Relaxed surfaces of ZnSiP2 (I-42d)

Miller indices refer to the conventional cell with roughly a = 5.4 Å, c = 10.4 Å. A slab's termination, or an adsorbate's site, needn't be the most stable one. Unless it was free, the lattice is the bulk crystal's, which may come from another functional.

A (110) slab (12 P, 6 Si and 6 Zn atoms), relaxed in r2SCAN+rVV10:
24
Lattice="6.4909 0 0 -2.0085 6.1724 0 0 0 23.5978" pbc="T T F"
P 2.316 5.471 6.694
P -0.056 2.259 7.057
Si 6.136 0.089 7.511
Zn 2.058 3.303 7.469
Zn 1.372 6.119 8.828
Si -0.949 3.06 8.946
P -0.877 5.326 8.865
P 3.415 2.303 9.074
P 0.154 2.342 10.802
Si 2.31 3.031 10.904
P 2.334 5.293 10.859
Zn -1.941 6.156 10.851
P 3.338 2.207 12.739
Zn -0.937 3.07 12.746
Si 1.305 6.117 12.694
P -0.851 5.428 12.795
P 2.411 5.389 14.524
P 0.128 2.24 14.732
Si -1.954 6.146 14.652
Zn 2.376 3.033 14.77
Zn 3.063 0.217 16.128
Si 5.132 3.175 16.087
P -1.06 5.345 16.541
P 3.32 2.384 16.904

A (102) slab (24 P, 12 Si and 12 Zn atoms), relaxed in r2SCAN+rVV10:
48
Lattice="5.394 0 0 0 15.0572 0 0 0 23.4682" pbc="T T F"
P 4.012 2.023 6.729
P 4.161 5.632 6.891
P 3.837 13.167 6.86
P 3.999 9.26 7.061
Zn 5.045 0.015 7.412
Si 5.064 3.696 7.516
Zn 5.107 11.34 7.472
Si 5.126 7.469 7.638
Zn 2.835 1.801 8.836
Si 2.834 13.125 8.811
Zn 2.754 5.564 8.881
P 1.472 7.52 8.942
Si 2.752 9.399 8.926
P 1.519 11.263 8.924
P 1.447 14.938 8.946
P 1.352 3.684 8.971
P 4.102 13.148 10.72
P 4.226 1.768 10.784
P 4.135 5.458 10.817
P 4.025 9.327 10.796
Zn 0.083 11.214 10.813
Si 0.1 14.934 10.779
Si 0.092 3.645 10.851
Zn 0.039 7.436 10.87
Zn 2.736 1.724 12.598
Si 2.789 5.515 12.617
P 1.438 3.702 12.651
P 1.529 7.392 12.684
Si 2.797 9.283 12.689
P 1.405 11.069 12.748
Zn 2.78 13.003 12.655
P 1.328 14.89 12.672
P 4.169 1.64 14.526
P 4.049 5.476 14.498
P 4.144 9.279 14.522
P 4.216 12.955 14.544
Si 0.055 14.818 14.542
Zn 0.057 3.596 14.587
Zn 0.138 7.359 14.632
Si 0.137 11.092 14.657
Si 2.429 1.691 15.83
Si 2.367 5.464 15.952
Zn 2.41 12.877 15.996
Zn 2.348 9.145 16.056
P 1.302 14.957 16.407
P 1.464 3.528 16.577
P 1.14 11.051 16.608
P 1.315 7.137 16.739

A (103) slab (32 P, 16 Si and 16 Zn atoms), relaxed in r2SCAN+rVV10:
64
Lattice="5.394 0 0 0 19.2924 0 0 0 25.6876" pbc="T T F"
P 2.129 5.478 7.492
P 3.942 0.17 7.586
P 1.401 9.377 7.786
Si 4.74 17.372 7.975
Si 2.591 7.538 8.185
P 1.176 13.377 8.159
Zn 4.928 2.11 8.352
Zn 2.45 11.447 8.47
P 3.737 4.252 8.563
Zn 2.462 15.171 8.904
P 1.373 17.327 8.874
Zn 0.212 5.603 9.028
Si 2.606 19.19 9.343
P 4.323 7.517 9.48
Si 0.149 9.372 9.665
P 1.375 1.775 9.825
P 4.268 11.201 9.913
Si 0.167 13.069 10.099
Si 2.686 3.55 10.445
P 4.134 14.822 10.535
Zn 5.362 16.824 10.789
P 1.378 5.252 11.002
P 3.906 18.721 11.164
Zn 2.783 7.132 11.297
P 1.368 8.998 11.528
Zn 5.374 1.218 11.66
Zn 2.838 10.846 11.795
P 1.427 12.748 11.985
P 4.051 3.1 12.18
Si 2.792 14.505 12.323
P 1.491 16.382 12.571
Si 5.38 4.86 12.703
Si 2.683 18.252 12.985
P 4.188 6.73 13.117
Si 0.095 8.607 13.365
P 1.354 0.72 13.507
P 4.124 10.364 13.703
Zn 0.141 12.266 13.893
Zn 2.677 2.602 14.027
P 4.065 14.114 14.16
Zn 0.086 15.98 14.39
P 1.209 4.391 14.524
P 4.075 17.86 14.686
Zn 2.665 6.288 14.899
Si 5.383 0.269 15.243
P 1.437 8.29 15.153
Si 2.864 10.043 15.589
P 1.571 11.911 15.774
P 4.072 2.045 15.862
Si 2.846 13.74 16.022
P 1.626 15.595 16.208
Si 5.303 3.922 16.344
Zn 2.909 17.509 16.659
P 4.07 5.785 16.814
Zn 5.159 7.941 16.783
P 1.04 18.86 17.125
Zn 5.147 11.665 17.217
Zn 2.231 1.71 17.335
P 3.873 9.735 17.528
Si 5.288 15.574 17.503
Si 2.043 5.74 17.713
P 4.098 13.735 17.902
P 1.245 3.649 18.102
P 4.826 17.634 18.196

A (101) slab (24 P, 12 Si and 12 Zn atoms), relaxed in r2SCAN+rVV10:
48
Lattice="5.394 0 0 0 11.8082 0 0 0 28.335" pbc="T T F"
P 4.53 10.495 7.278
P 0.862 0.018 8.047
Zn 5.097 8.362 8.03
Zn 2.469 4.271 8.067
P 4.069 6.215 8.27
Si 2.759 10.54 8.795
Si 0.243 4.639 8.877
P 4.17 2.944 9.285
P 1.597 8.661 9.362
Si 5.259 0.992 9.889
Si 2.793 6.892 10.074
P 3.906 11.171 10.617
P 1.377 5.276 10.714
Zn 0.024 9.364 11.117
Zn 2.755 3.413 11.177
P 1.213 1.651 11.65
P 4.021 7.572 11.827
Zn 2.597 11.709 12.433
Zn 5.386 5.787 12.506
P 1.319 9.839 13.039
P 4.04 3.951 13.089
Si 0.009 2.211 13.508
Si 2.689 8.125 13.578
P 4.169 0.421 14.111
P 1.472 6.331 14.224
Si 2.706 4.541 14.827
Si 5.386 10.436 14.757
P 1.343 2.801 15.246
P 4.016 8.722 15.296
Zn 2.689 0.965 15.829
Zn 5.294 6.851 15.902
P 1.324 10.989 16.508
P 3.91 5.101 16.685
Zn 0.058 3.339 17.158
Zn 2.721 9.196 17.218
P 4.074 1.476 17.621
P 1.209 7.39 17.718
Si 0.096 11.668 18.261
Si 2.562 5.76 18.446
P 1.473 3.808 19.05
P 4.294 9.899 18.973
Si 2.94 2.113 19.458
Si 0.062 8.021 19.54
P 1.372 0.537 20.065
Zn 5.166 2.481 20.268
P 3.559 6.734 20.288
Zn 2.4 10.198 20.305
P 1.833 8.065 21.057

A (110) slab (20 P, 10 Si and 10 Zn atoms), relaxed in r2SCAN+rVV10 with the first 16 atoms held:
40
Lattice="6.4909 0 0 -2.0085 6.1724 0 0 0 31.2261" pbc="T T F"
P 3.268 2.265 12.691
Si 3.245 0 12.752
Zn -1.004 3.086 12.752
P -0.91 5.45 12.814
P 2.335 5.45 14.598
Si 0 0 14.66
P 0.022 2.265 14.721
Zn 2.241 3.086 14.66
P -0.982 5.351 16.505
Zn 3.245 0 16.567
P 3.34 2.364 16.628
Si -1.004 3.086 16.567
P 0.094 2.364 18.412
Zn 0 0 18.474
Si 2.241 3.086 18.474
P 2.263 5.351 18.535
P 2.233 5.526 6.719
P -0.136 2.302 7.049
Si 6.063 0.134 7.522
Zn 1.972 3.348 7.462
Si 5.464 3.103 8.94
P -0.949 5.369 8.878
Zn 1.3 6.17 8.865
P 3.335 2.355 9.057
P 0.075 2.384 10.794
Zn -0.002 0.025 10.872
Si 2.223 3.083 10.88
P 2.259 5.346 10.904
P 3.263 2.26 20.322
Si 1.219 6.169 20.346
Zn -1.006 3.111 20.354
P -0.929 5.471 20.432
P 2.331 5.441 22.169
Si 6.468 0.017 22.286
P 0.055 2.283 22.348
Zn 2.305 3.083 22.361
Si 5.059 3.221 23.704
Zn 2.976 0.262 23.764
P -1.14 5.388 24.177
P 3.238 2.44 24.507
